Relaxed structures from a DFT study of S substituting for Mo at the coincidence interface of tetragonal MoSi2(110) with Ta-terminated WC-type TaN(0001)

They can include metastable forms and reference structures, such as a clean host or a free molecule. Learned potentials proposed many of the starting structures, and made any amorphous part.

A periodic cell (Mo23N27SSi48Ta36), relaxed in r2SCAN with the first 30 atoms held:
135
Lattice="9.0347 0 0 4.4959 7.8367 0 -0.1181 0.2051 24.6637" pbc="T T T"
Si 6.396 1.415 0.064
Si 6.456 6.654 0.063
N 3.025 5.264 20.648
N 9.002 5.301 20.585
N 1.533 2.676 20.651
N 4.552 2.669 20.668
N 7.564 2.652 20.658
N 6.036 5.262 20.691
N 4.522 7.891 20.704
N 7.547 7.896 20.689
N 10.575 7.888 20.663
Ta 10.449 4.485 22.004
Ta 9.118 1.787 22.111
Ta 3.07 1.867 22.112
Ta 4.491 4.326 22.139
Ta 7.537 4.374 22.051
Ta 9.072 7.039 22.062
Ta 12.073 6.965 22.113
Ta 6.097 1.79 22.206
Ta 6.049 6.993 22.217
Si 8.618 5.545 24.273
Si 1.763 1.58 24.407
Si 4.114 2.877 24.397
Si 8.509 3.006 24.384
Si 4.082 5.661 24.409
Si 10.723 6.897 24.375
Mo 4.014 0.326 24.519
Mo 8.524 0.362 24.508
Mo 10.94 4.186 24.495
Mo 6.291 4.3 24.497
Si 9.832 3.38 2.021
Si 3.031 4.673 2.047
Si 5.267 0.744 2.134
Si 0.768 0.766 2.065
Mo 3.04 2.059 2.083
Mo 7.563 2.087 2.091
Si 5.295 3.387 2.065
Si 7.551 4.683 2.058
Mo 5.272 5.989 2.102
Mo 9.81 5.978 2.06
Si 7.566 7.304 2.139
Si 12.053 7.296 2.065
Mo 8.685 0.09 4.344
Si 1.922 1.411 4.316
Si 4.144 2.694 4.324
Mo 6.42 4.008 4.343
Mo 10.935 4.01 4.338
Si 4.161 5.318 4.35
Si 8.691 5.313 4.327
Si 10.916 6.605 4.324
Mo 4.174 0.082 4.36
Si 6.445 1.405 4.351
Si 8.676 2.699 4.351
Si 6.396 6.608 4.354
Si 0.765 0.707 6.562
Si 5.281 0.718 6.63
Mo 3.028 2.036 6.598
Mo 7.553 2.028 6.613
Si 5.303 3.337 6.573
Si 9.822 3.336 6.604
Si 3.016 4.629 6.604
Si 7.522 4.621 6.601
Mo 5.289 5.943 6.613
Mo 9.804 5.933 6.602
Si 7.555 7.26 6.619
Si 12.079 7.264 6.602
Si 1.868 1.402 8.795
Si 4.154 2.699 8.792
Si 8.687 5.296 8.804
Si 10.887 6.572 8.79
Mo 8.673 7.905 8.847
Si 6.418 1.348 8.91
Si 8.683 2.648 8.899
Mo 6.373 3.933 8.88
Mo 10.933 3.971 8.893
Si 4.159 5.265 8.889
Si 6.409 6.564 8.883
Mo 13.212 7.892 8.856
S 2.983 1.228 10.805
Si 12.051 7.068 10.836
Si 7.62 4.578 10.851
Mo 7.598 1.95 11.133
Mo 5.321 5.848 11.128
Mo 9.758 5.888 11.059
Si 9.763 3.364 11.319
Si 2.974 4.61 11.271
Si 5.579 0.455 11.445
Si 0.548 0.435 11.454
Si 5.585 3.373 11.471
Si 7.54 6.957 11.521
Ta 7.538 4.447 13.417
Ta 12.091 7.107 13.388
Ta 3.057 1.809 13.475
Ta 9.131 1.857 13.545
Ta 4.445 4.44 13.528
Ta 6.015 1.826 13.567
Ta 10.628 4.44 13.55
Ta 6.018 7.091 13.615
Ta 9.083 7.1 13.597
N 1.561 2.696 14.979
N 4.524 2.699 14.971
N 7.561 2.714 14.951
N 3.046 5.327 14.984
N 6.04 5.313 14.958
N 9.059 5.324 14.957
N 4.525 7.949 14.991
N 7.544 7.945 14.998
N 10.57 7.95 14.998
Ta 3.043 1.829 16.389
Ta 6.056 1.833 16.396
Ta 9.066 1.835 16.389
Ta 4.542 4.441 16.385
Ta 7.552 4.442 16.354
Ta 10.565 4.446 16.376
Ta 6.04 7.051 16.413
Ta 9.054 7.054 16.398
Ta 12.066 7.06 16.371
N 1.536 2.687 17.814
N 4.548 2.688 17.828
N 7.555 2.689 17.814
N 3.035 5.309 17.81
N 6.043 5.303 17.82
N 9.048 5.3 17.799
N 4.528 7.911 17.827
N 7.536 7.917 17.831
N 10.564 7.918 17.821
Ta 7.541 4.421 19.222
Ta 10.554 4.423 19.218
Ta 9.043 7.038 19.235
Ta 12.064 7.028 19.249
Ta 3.039 1.806 19.259
Ta 6.059 1.804 19.267
Ta 9.068 1.806 19.25
Ta 4.538 4.421 19.257
Ta 6.035 7.032 19.281

A periodic cell (Mo23N27SSi48Ta36), relaxed in r2SCAN with the first 30 atoms held:
135
Lattice="9.0347 0 0 4.4959 7.8367 0 -0.1181 0.2051 24.6637" pbc="T T T"
Si 6.396 1.415 0.064
Si 6.456 6.654 0.063
N 3.025 5.264 20.648
N 9.002 5.301 20.585
N 1.533 2.676 20.651
N 4.552 2.669 20.668
N 7.564 2.652 20.658
N 6.036 5.262 20.691
N 4.522 7.891 20.704
N 7.547 7.896 20.689
N 10.575 7.888 20.663
Ta 10.449 4.485 22.004
Ta 9.118 1.787 22.111
Ta 3.07 1.867 22.112
Ta 4.491 4.326 22.139
Ta 7.537 4.374 22.051
Ta 9.072 7.039 22.062
Ta 12.073 6.965 22.113
Ta 6.097 1.79 22.206
Ta 6.049 6.993 22.217
Si 8.618 5.545 24.273
Si 1.763 1.58 24.407
Si 4.114 2.877 24.397
Si 8.509 3.006 24.384
Si 4.082 5.661 24.409
Si 10.723 6.897 24.375
Mo 4.014 0.326 24.519
Mo 8.524 0.362 24.508
Mo 10.94 4.186 24.495
Mo 6.291 4.3 24.497
Si 9.832 3.409 2.024
Si 3.031 4.704 2.047
Si 0.769 0.795 2.07
Si 5.266 0.775 2.136
Mo 3.039 2.09 2.082
Mo 7.564 2.116 2.085
Si 5.293 3.416 2.069
Si 7.552 4.712 2.059
Mo 5.272 6.018 2.1
Mo 9.811 6.007 2.057
Si 7.563 7.335 2.139
Si 12.055 7.325 2.073
Mo 8.684 0.148 4.343
Si 1.919 1.466 4.335
Si 6.442 1.461 4.349
Si 4.143 2.751 4.333
Si 8.677 2.755 4.343
Mo 6.42 4.065 4.338
Mo 10.938 4.064 4.335
Si 8.693 5.375 4.331
Si 10.918 6.664 4.322
Mo 4.169 0.145 4.354
Si 4.161 5.377 4.356
Si 6.392 6.668 4.353
Si 0.771 0.796 6.597
Si 5.279 0.791 6.617
Mo 3.034 2.105 6.622
Mo 7.55 2.103 6.596
Si 5.295 3.419 6.581
Si 9.824 3.425 6.593
Si 3.011 4.719 6.601
Si 7.536 4.718 6.588
Mo 5.286 6.03 6.608
Mo 9.794 6.034 6.578
Si 7.546 7.345 6.612
Si 12.064 7.338 6.624
Si 8.665 2.76 8.824
Mo 6.428 4.067 8.832
Mo 10.928 4.081 8.84
Si 8.718 5.413 8.793
Mo 4.151 0.18 8.903
Mo 8.701 0.155 8.869
Si 6.421 1.445 8.852
Si 1.902 1.474 8.914
Si 4.155 2.786 8.891
Si 4.164 5.388 8.863
Si 10.846 6.641 8.932
Si 6.428 6.684 8.899
Si 7.385 4.6 10.934
Si 11.977 7.313 10.905
Mo 7.534 2.075 11.085
Mo 3.001 2.322 11.121
Si 9.794 3.195 11.072
Mo 5.351 5.982 11.117
Si 5.264 0.632 11.227
Si 5.31 3.35 11.197
Si 3.031 4.893 11.218
Si 0.69 0.659 11.299
Si 7.5 7.633 11.375
S 9.197 5.412 11.898
Ta 12.136 7.053 13.43
Ta 6 1.795 13.509
Ta 9.072 1.829 13.545
Ta 4.462 4.381 13.505
Ta 7.497 4.389 13.473
Ta 10.635 4.363 13.49
Ta 9.069 7.081 13.54
Ta 3.022 1.681 13.624
Ta 5.996 7.023 13.578
N 7.535 2.65 14.944
N 3.033 5.271 14.95
N 1.547 2.657 14.992
N 4.531 2.661 14.979
N 6.025 5.27 14.954
N 9.044 5.259 14.962
N 7.546 7.838 15.035
N 4.526 7.891 14.978
N 10.565 7.91 14.965
Ta 3.037 1.781 16.416
Ta 6.047 1.79 16.386
Ta 9.06 1.793 16.39
Ta 4.536 4.399 16.379
Ta 7.543 4.398 16.367
Ta 10.555 4.402 16.364
Ta 6.035 7.005 16.413
Ta 9.05 7.004 16.389
Ta 12.056 7.017 16.367
N 1.526 2.66 17.817
N 4.548 2.66 17.83
N 7.548 2.657 17.814
N 3.029 5.278 17.802
N 6.035 5.274 17.821
N 9.047 5.271 17.794
N 4.524 7.882 17.825
N 7.532 7.88 17.836
N 10.557 7.889 17.815
Ta 7.539 4.405 19.224
Ta 10.552 4.407 19.215
Ta 9.041 7.022 19.233
Ta 12.061 7.013 19.246
Ta 3.037 1.791 19.264
Ta 6.056 1.789 19.265
Ta 9.065 1.79 19.251
Ta 4.535 4.405 19.256
Ta 6.032 7.016 19.282

A periodic cell (Mo23N27SSi48Ta36), relaxed in r2SCAN with the first 30 atoms held:
135
Lattice="9.0347 0 0 4.4959 7.8367 0 -0.1181 0.2051 24.6637" pbc="T T T"
Si 6.396 1.415 0.064
Si 6.456 6.654 0.063
N 3.025 5.264 20.648
N 9.002 5.301 20.585
N 1.533 2.676 20.651
N 4.552 2.669 20.668
N 7.564 2.652 20.658
N 6.036 5.262 20.691
N 4.522 7.891 20.704
N 7.547 7.896 20.689
N 10.575 7.888 20.663
Ta 10.449 4.485 22.004
Ta 9.118 1.787 22.111
Ta 3.07 1.867 22.112
Ta 4.491 4.326 22.139
Ta 7.537 4.374 22.051
Ta 9.072 7.039 22.062
Ta 12.073 6.965 22.113
Ta 6.097 1.79 22.206
Ta 6.049 6.993 22.217
Si 8.618 5.545 24.273
Si 1.763 1.58 24.407
Si 4.114 2.877 24.397
Si 8.509 3.006 24.384
Si 4.082 5.661 24.409
Si 10.723 6.897 24.375
Mo 4.014 0.326 24.519
Mo 8.524 0.362 24.508
Mo 10.94 4.186 24.495
Mo 6.291 4.3 24.497
Si 9.831 3.41 2.026
Si 3.03 4.705 2.046
Si 0.769 0.796 2.067
Si 5.266 0.776 2.137
Mo 3.039 2.09 2.081
Mo 7.563 2.117 2.084
Si 5.293 3.416 2.067
Si 7.552 4.713 2.058
Mo 5.271 6.019 2.099
Mo 9.811 6.008 2.055
Si 7.563 7.336 2.139
Si 12.054 7.327 2.073
Mo 8.683 0.153 4.341
Si 1.918 1.467 4.327
Si 4.143 2.754 4.331
Si 8.679 2.759 4.349
Mo 6.421 4.065 4.331
Mo 10.936 4.069 4.338
Si 4.159 5.375 4.349
Si 8.692 5.375 4.323
Si 10.917 6.665 4.324
Mo 4.171 0.142 4.356
Si 6.443 1.465 4.353
Si 6.391 6.669 4.357
Si 0.78 0.807 6.592
Si 5.273 0.799 6.621
Mo 3.036 2.107 6.599
Mo 7.554 2.11 6.613
Si 5.289 3.424 6.567
Si 9.834 3.427 6.614
Si 3.021 4.722 6.629
Si 7.535 4.719 6.565
Mo 5.285 6.032 6.596
Mo 9.798 6.038 6.591
Si 12.074 7.343 6.594
Si 7.542 7.351 6.625
Si 4.144 2.791 8.83
Mo 6.42 4.037 8.796
Si 8.672 5.42 8.794
Si 6.373 6.664 8.847
Si 10.891 6.672 8.824
Mo 4.142 0.158 8.916
Mo 8.71 0.173 8.86
Si 6.417 1.435 8.87
Si 1.927 1.49 8.935
Si 8.701 2.756 8.855
Mo 10.935 4.091 8.862
Si 4.203 5.404 8.954
Si 7.686 4.55 10.822
Si 12.122 7.223 10.883
Mo 7.58 2.037 11.1
Mo 3.113 2.341 11.112
Si 5.397 3.177 11.052
Mo 9.7 5.963 11.093
Si 0.857 0.675 11.22
Si 9.813 3.372 11.229
Si 5.419 0.617 11.286
Si 2.926 4.885 11.29
Si 7.626 7.657 11.442
S 5.883 5.402 11.935
Ta 12.011 7.051 13.431
Ta 6.035 1.815 13.539
Ta 9.098 1.809 13.512
Ta 4.44 4.344 13.491
Ta 7.586 4.395 13.452
Ta 10.612 4.368 13.532
Ta 5.999 7.076 13.543
Ta 3.073 1.677 13.625
Ta 9.078 7.036 13.571
N 7.565 2.653 14.937
N 1.54 2.651 14.987
N 4.524 2.657 14.997
N 3.037 5.27 14.96
N 6.041 5.262 14.964
N 9.054 5.268 14.953
N 7.528 7.84 15.034
N 4.508 7.9 14.964
N 10.56 7.898 14.976
Ta 3.035 1.779 16.419
Ta 6.049 1.792 16.391
Ta 9.061 1.789 16.383
Ta 4.539 4.4 16.377
Ta 7.546 4.398 16.361
Ta 10.557 4.4 16.374
Ta 6.028 7.001 16.401
Ta 9.045 7.006 16.399
Ta 12.061 7.014 16.369
N 1.526 2.657 17.819
N 4.549 2.66 17.833
N 7.549 2.657 17.812
N 3.033 5.277 17.805
N 6.035 5.274 17.816
N 9.044 5.27 17.799
N 4.525 7.88 17.823
N 7.528 7.878 17.837
N 10.559 7.889 17.818
Ta 9.065 1.789 19.249
Ta 7.539 4.405 19.222
Ta 10.552 4.407 19.218
Ta 9.041 7.022 19.235
Ta 12.061 7.013 19.246
Ta 3.037 1.79 19.264
Ta 6.057 1.789 19.266
Ta 4.535 4.405 19.256
Ta 6.032 7.016 19.279

A periodic cell (Mo23N27SSi48Ta36), relaxed in r2SCAN with the first 30 atoms held:
135
Lattice="9.0347 0 0 4.4959 7.8367 0 -0.1181 0.2051 24.6637" pbc="T T T"
Si 6.396 1.415 0.064
Si 6.456 6.654 0.063
N 3.025 5.264 20.648
N 9.002 5.301 20.585
N 1.533 2.676 20.651
N 4.552 2.669 20.668
N 7.564 2.652 20.658
N 6.036 5.262 20.691
N 4.522 7.891 20.704
N 7.547 7.896 20.689
N 10.575 7.888 20.663
Ta 10.449 4.485 22.004
Ta 9.118 1.787 22.111
Ta 3.07 1.867 22.112
Ta 4.491 4.326 22.139
Ta 7.537 4.374 22.051
Ta 9.072 7.039 22.062
Ta 12.073 6.965 22.113
Ta 6.097 1.79 22.206
Ta 6.049 6.993 22.217
Si 8.618 5.545 24.273
Si 1.763 1.58 24.407
Si 4.114 2.877 24.397
Si 8.509 3.006 24.384
Si 4.082 5.661 24.409
Si 10.723 6.897 24.375
Mo 4.014 0.326 24.519
Mo 8.524 0.362 24.508
Mo 10.94 4.186 24.495
Mo 6.291 4.3 24.497
Si 9.802 3.407 2.022
Si 0.739 0.792 2.07
Si 5.235 0.773 2.133
Mo 3.007 2.086 2.084
Mo 7.534 2.114 2.09
Si 5.262 3.413 2.065
Si 3.001 4.702 2.053
Si 7.52 4.709 2.063
Mo 5.242 6.016 2.097
Mo 9.78 6.004 2.057
Si 7.532 7.333 2.143
Si 12.024 7.322 2.07
Mo 8.628 0.14 4.341
Si 1.862 1.46 4.329
Si 6.383 1.457 4.343
Si 4.087 2.748 4.335
Si 8.619 2.75 4.347
Mo 6.359 4.063 4.342
Mo 10.879 4.062 4.338
Si 8.634 5.368 4.327
Si 10.859 6.659 4.324
Mo 4.114 0.137 4.359
Si 4.104 5.37 4.355
Si 6.335 6.662 4.361
Si 0.688 0.793 6.591
Si 5.2 0.796 6.642
Mo 2.944 2.097 6.605
Mo 7.467 2.096 6.591
Si 5.209 3.409 6.588
Si 9.737 3.414 6.6
Si 2.93 4.705 6.614
Si 7.447 4.705 6.585
Mo 5.201 6.024 6.631
Mo 9.714 6.03 6.588
Si 7.469 7.345 6.62
Si 11.982 7.337 6.591
Si 8.529 2.745 8.796
Mo 6.288 4.056 8.848
Si 8.599 5.394 8.793
Si 10.806 6.672 8.836
Mo 8.582 0.142 8.884
Mo 4.079 0.177 8.901
Si 1.772 1.458 8.88
Si 6.348 1.488 8.902
Si 4.02 2.761 8.879
Mo 10.794 4.078 8.852
Si 4.043 5.36 8.9
Si 6.315 6.679 8.893
Si 7.441 4.916 10.864
Mo 2.753 2.179 11.043
Si 11.894 7.403 10.953
Mo 5.25 5.928 11.132
Mo 9.663 6.02 11.091
Si 0.675 0.588 11.242
Si 5.106 3.254 11.16
Si 9.81 3.583 11.214
Si 2.942 4.828 11.246
Si 5.007 0.791 11.338
Si 7.454 7.409 11.393
S 7.721 2.689 11.808
Ta 12.113 6.98 13.434
Ta 9.248 1.844 13.472
Ta 6.141 1.859 13.466
Ta 4.531 4.379 13.496
Ta 10.706 4.414 13.537
Ta 7.644 4.513 13.49
Ta 3.17 1.688 13.594
Ta 6.047 7.023 13.598
Ta 9.113 7.052 13.583
N 7.631 2.691 14.947
N 1.632 2.657 14.974
N 4.637 2.675 14.974
N 3.097 5.274 14.987
N 6.09 5.29 14.959
N 9.115 5.295 14.967
N 4.584 7.91 14.961
N 7.593 7.859 15.036
N 10.618 7.905 14.961
Ta 3.094 1.793 16.407
Ta 6.111 1.801 16.372
Ta 9.112 1.801 16.369
Ta 4.592 4.407 16.382
Ta 7.598 4.412 16.367
Ta 10.614 4.406 16.378
Ta 6.077 7.02 16.415
Ta 9.098 7.023 16.403
Ta 12.107 7.031 16.368
N 1.565 2.663 17.813
N 4.587 2.665 17.827
N 7.587 2.663 17.805
N 3.068 5.286 17.808
N 6.069 5.281 17.824
N 9.083 5.278 17.802
N 4.557 7.893 17.822
N 7.565 7.893 17.838
N 10.595 7.901 17.816
Ta 9.084 1.794 19.245
Ta 7.558 4.409 19.223
Ta 10.571 4.41 19.218
Ta 9.061 7.027 19.235
Ta 12.08 7.017 19.246
Ta 3.056 1.794 19.261
Ta 6.075 1.793 19.261
Ta 4.554 4.409 19.257
Ta 6.05 7.021 19.282

A periodic cell (Mo23N27SSi48Ta36), relaxed in r2SCAN with the first 30 atoms held:
135
Lattice="9.0347 0 0 4.4959 7.8367 0 -0.1181 0.2051 24.6637" pbc="T T T"
Si 6.396 1.415 0.064
Si 6.456 6.654 0.063
N 3.025 5.264 20.648
N 9.002 5.301 20.585
N 1.533 2.676 20.651
N 4.552 2.669 20.668
N 7.564 2.652 20.658
N 6.036 5.262 20.691
N 4.522 7.891 20.704
N 7.547 7.896 20.689
N 10.575 7.888 20.663
Ta 10.449 4.485 22.004
Ta 9.118 1.787 22.111
Ta 3.07 1.867 22.112
Ta 4.491 4.326 22.139
Ta 7.537 4.374 22.051
Ta 9.072 7.039 22.062
Ta 12.073 6.965 22.113
Ta 6.097 1.79 22.206
Ta 6.049 6.993 22.217
Si 8.618 5.545 24.273
Si 1.763 1.58 24.407
Si 4.114 2.877 24.397
Si 8.509 3.006 24.384
Si 4.082 5.661 24.409
Si 10.723 6.897 24.375
Mo 4.014 0.326 24.519
Mo 8.524 0.362 24.508
Mo 10.94 4.186 24.495
Mo 6.291 4.3 24.497
Si 9.837 3.367 2.02
Si 3.037 4.661 2.047
Si 5.272 0.73 2.134
Si 0.772 0.753 2.066
Mo 3.044 2.047 2.083
Mo 7.569 2.074 2.091
Si 5.3 3.375 2.065
Si 7.556 4.67 2.057
Mo 5.278 5.976 2.102
Mo 9.816 5.964 2.06
Si 7.571 7.29 2.139
Si 12.058 7.283 2.064
Mo 8.695 0.066 4.345
Si 1.933 1.383 4.315
Si 6.456 1.38 4.348
Si 4.155 2.668 4.323
Si 8.688 2.676 4.35
Mo 6.43 3.982 4.343
Mo 10.946 3.984 4.34
Si 8.701 5.289 4.326
Si 10.926 6.58 4.324
Mo 4.183 0.057 4.357
Si 4.171 5.292 4.353
Si 6.404 6.581 4.357
Si 0.778 0.674 6.564
Si 5.305 0.676 6.612
Mo 3.057 1.97 6.6
Mo 7.573 1.992 6.613
Si 5.319 3.303 6.567
Si 9.844 3.303 6.606
Si 3.03 4.585 6.615
Si 7.535 4.586 6.603
Mo 5.299 5.903 6.617
Mo 9.804 5.921 6.599
Si 7.562 7.217 6.614
Si 12.097 7.225 6.602
Si 1.954 1.238 8.804
Si 4.218 2.575 8.775
Mo 10.969 3.925 8.816
Si 8.725 5.212 8.799
Si 10.931 6.488 8.785
Si 6.451 1.296 8.899
Si 8.702 2.606 8.878
Mo 6.393 3.874 8.884
Si 4.171 5.205 8.903
Si 6.432 6.521 8.907
Mo 8.7 7.812 8.905
Mo 13.238 7.844 8.869
S 2.457 2.314 10.751
Si 11.961 7.186 10.839
Si 7.613 4.594 10.853
Mo 7.579 1.949 11.127
Mo 5.319 5.841 11.139
Mo 9.803 5.798 11.059
Si 5.323 0.537 11.274
Si 7.626 7.069 11.312
Si 0.487 0.45 11.468
Si 9.645 3.329 11.506
Si 5.592 3.387 11.491
Si 3.019 4.867 11.464
Ta 7.514 4.498 13.42
Ta 12.095 7.125 13.391
Ta 5.975 1.816 13.534
Ta 3.021 1.892 13.474
Ta 6.056 7.18 13.543
Ta 9.07 1.875 13.604
Ta 4.477 4.48 13.568
Ta 10.584 4.497 13.603
Ta 9.061 7.162 13.552
N 3.04 0.147 14.979
N 6.062 0.129 14.983
N 1.539 2.73 14.995
N 4.517 2.725 14.971
N 7.538 2.734 14.957
N 3.046 5.347 15.004
N 6.039 5.346 14.952
N 9.047 5.352 14.96
N 4.532 7.951 14.987
Ta 3.036 1.848 16.387
Ta 6.049 1.849 16.388
Ta 9.058 1.85 16.403
Ta 4.539 4.459 16.396
Ta 7.543 4.463 16.355
Ta 10.559 4.464 16.395
Ta 6.039 7.07 16.395
Ta 9.048 7.073 16.383
Ta 12.063 7.074 16.371
N 1.533 2.696 17.82
N 4.545 2.697 17.828
N 7.546 2.701 17.815
N 3.033 5.322 17.816
N 6.041 5.319 17.819
N 9.04 5.316 17.8
N 4.527 7.919 17.825
N 7.534 7.927 17.823
N 10.559 7.929 17.816
Ta 7.538 4.429 19.222
Ta 10.552 4.43 19.222
Ta 9.041 7.045 19.231
Ta 12.062 7.035 19.249
Ta 3.038 1.811 19.259
Ta 6.056 1.81 19.265
Ta 9.065 1.811 19.253
Ta 4.536 4.427 19.259
Ta 6.034 7.039 19.277

A periodic cell (Mo23N27SSi48Ta36), relaxed in r2SCAN with the first 30 atoms held:
135
Lattice="9.0347 0 0 4.4959 7.8367 0 -0.1181 0.2051 24.6637" pbc="T T T"
Si 6.396 1.415 0.064
Si 6.456 6.654 0.063
N 3.025 5.264 20.648
N 9.002 5.301 20.585
N 1.533 2.676 20.651
N 4.552 2.669 20.668
N 7.564 2.652 20.658
N 6.036 5.262 20.691
N 4.522 7.891 20.704
N 7.547 7.896 20.689
N 10.575 7.888 20.663
Ta 10.449 4.485 22.004
Ta 9.118 1.787 22.111
Ta 3.07 1.867 22.112
Ta 4.491 4.326 22.139
Ta 7.537 4.374 22.051
Ta 9.072 7.039 22.062
Ta 12.073 6.965 22.113
Ta 6.097 1.79 22.206
Ta 6.049 6.993 22.217
Si 8.618 5.545 24.273
Si 1.763 1.58 24.407
Si 4.114 2.877 24.397
Si 8.509 3.006 24.384
Si 4.082 5.661 24.409
Si 10.723 6.897 24.375
Mo 4.014 0.326 24.519
Mo 8.524 0.362 24.508
Mo 10.94 4.186 24.495
Mo 6.291 4.3 24.497
Si 9.85 3.381 2.03
Si 5.285 0.746 2.143
Si 0.786 0.768 2.072
Mo 3.058 2.062 2.089
Mo 7.581 2.088 2.092
Si 5.312 3.389 2.077
Si 3.049 4.674 2.053
Si 7.569 4.685 2.064
Mo 5.29 5.991 2.107
Mo 9.829 5.98 2.062
Si 7.583 7.305 2.145
Si 12.074 7.299 2.077
Si 1.953 1.411 4.33
Mo 6.456 4.011 4.347
Mo 10.969 4.017 4.347
Si 8.727 5.317 4.336
Si 10.955 6.61 4.33
Mo 4.211 0.081 4.367
Mo 8.723 0.096 4.357
Si 6.48 1.41 4.359
Si 4.176 2.696 4.354
Si 8.713 2.703 4.365
Si 4.197 5.321 4.362
Si 6.429 6.612 4.371
Si 0.84 0.728 6.628
Si 5.339 0.723 6.628
Mo 3.093 2.033 6.603
Mo 7.605 2.036 6.623
Si 5.35 3.341 6.596
Si 9.887 3.331 6.624
Si 3.07 4.629 6.619
Si 7.575 4.629 6.603
Mo 5.338 5.944 6.625
Mo 9.858 5.953 6.615
Si 7.596 7.278 6.635
Si 12.136 7.272 6.613
Si 4.185 2.635 8.8
Si 8.777 5.293 8.78
Si 10.986 6.573 8.82
Si 6.472 1.377 8.921
Si 8.768 2.642 8.871
Mo 6.468 3.955 8.894
Mo 11.01 3.955 8.911
Si 4.231 5.241 8.916
Si 6.474 6.601 8.876
Mo 8.729 7.896 8.912
Mo 13.277 7.897 8.863
Si 2.038 1.39 9.195
Si 7.783 4.698 10.847
Si 12.149 7.212 10.879
Mo 7.676 1.974 11.11
Mo 5.379 5.925 11.114
Mo 9.869 5.907 11.088
Si 5.54 0.521 11.252
Si 0.863 0.66 11.308
Si 9.92 3.268 11.268
Si 3.045 4.807 11.263
Si 7.62 7.249 11.277
Si 5.884 3.567 11.414
S 4.051 2.483 11.733
Ta 7.524 4.471 13.419
Ta 12.082 7.101 13.406
Ta 5.936 1.808 13.509
Ta 4.413 4.415 13.503
Ta 10.562 4.471 13.547
Ta 9.055 7.091 13.543
Ta 2.865 1.747 13.577
Ta 9.014 1.854 13.551
Ta 5.982 7.068 13.556
N 7.513 2.701 14.932
N 6.004 5.311 14.93
N 1.492 2.706 14.992
N 4.487 2.693 14.979
N 3.012 5.316 14.96
N 9.026 5.322 14.952
N 4.493 7.927 14.977
N 7.508 7.918 14.996
N 10.524 7.942 14.955
Ta 7.52 4.436 16.349
Ta 3.011 1.821 16.404
Ta 6.021 1.826 16.376
Ta 9.03 1.825 16.39
Ta 4.512 4.431 16.374
Ta 10.533 4.44 16.377
Ta 6.009 7.04 16.397
Ta 9.023 7.046 16.382
Ta 12.037 7.051 16.364
N 1.51 2.683 17.816
N 4.53 2.683 17.822
N 7.528 2.684 17.807
N 3.015 5.303 17.802
N 6.021 5.298 17.812
N 9.025 5.297 17.792
N 4.508 7.903 17.82
N 7.515 7.906 17.826
N 10.54 7.913 17.808
Ta 9.056 1.802 19.249
Ta 7.529 4.419 19.219
Ta 10.543 4.42 19.217
Ta 9.032 7.035 19.23
Ta 12.052 7.025 19.244
Ta 3.028 1.802 19.26
Ta 6.048 1.801 19.261
Ta 4.527 4.418 19.253
Ta 6.024 7.028 19.276
